Relaxed crystal structures

Al2TiO4 (Fd-3m), relaxed in r2SCAN+U:
{"group": "Fd-3m", "origin": 2, "cell": {"a": 8.287}, "sites": [["Ti", "8a", 0.125, 0.125, 0.125], ["Al", "16d", 0.5, 0.5, 0.5], ["O", "32e", 0.2678, 0.2678, 0.2678]]}

Ti2Si2O7 (P21/c), relaxed in r2SCAN+U:
{"group": "P2_1/c", "cell": {"a": 4.638, "b": 9.889, "c": 5.298, "beta": 96.51}, "sites": [["Ti", "4e", 0.8823, 0.3459, 0.0981], ["Si", "4e", 0.3563, 0.3838, 0.6548], ["O", "2b", 0.5, 0.5, 0.5], ["O", "4e", 0.1988, 0.458, 0.8795], ["O", "4e", 0.1069, 0.3105, 0.4622], ["O", "4e", 0.6229, 0.2866, 0.7703]]}

Ti2Si2O7 (C2/c), relaxed in r2SCAN+U:
{"group": "C2/c", "cell": {"a": 6.435, "b": 8.396, "c": 10.037, "beta": 116.01}, "sites": [["Ti", "8f", 0.2578, 0.0597, 0.507], ["Si", "8f", 0.272, 0.7502, 0.2961], ["O", "4e", 0, 0.7609, 0.25], ["O", "8f", 0.1249, 0.908, 0.6012], ["O", "8f", 0.3889, 0.9104, 0.3924], ["O", "8f", 0.2173, 0.7573, 0.8627]]}

Ti2Si2O7 (Fdd2), relaxed in r2SCAN+U:
{"group": "Fdd2", "cell": {"a": 19.906, "b": 7.327, "c": 6.624}, "sites": [["Ti", "16b", 0.1741, 0.3557, 0.755], ["Si", "16b", 0.1915, 0.3937, 0.2562], ["O", "16b", 0.2306, 0.5885, 0.2883], ["O", "16b", 0.1485, 0.4167, 0.0484], ["O", "16b", 0.1515, 0.3135, 0.453], ["O", "8a", 0.25, 0.25, 0.2011]]}

Ti2Si2O7 (P21/c), relaxed in r2SCAN+U:
{"group": "P2_1/c", "cell": {"a": 4.63, "b": 19.808, "c": 5.323, "beta": 96.74}, "sites": [["Ti", "4e", 0.0219, 0.0486, 0.7444], ["Ti", "4e", 0.2199, 0.2034, 0.5398], ["Si", "4e", 0.4661, 0.0673, 0.2942], ["Si", "4e", 0.7468, 0.1825, 0.9797], ["O", "4e", 0.5867, 0.1233, 0.1149], ["O", "4e", 0.3089, 0.1066, 0.5117], ["O", "4e", 0.9183, 0.146, 0.7638], ["O", "4e", 0.2309, 0.0232, 0.1103], ["O", "4e", -0.0077, 0.2188, 0.1777], ["O", "4e", 0.7517, 0.0259, 0.4157], ["O", "4e", 0.483, 0.2323, 0.8645]]}
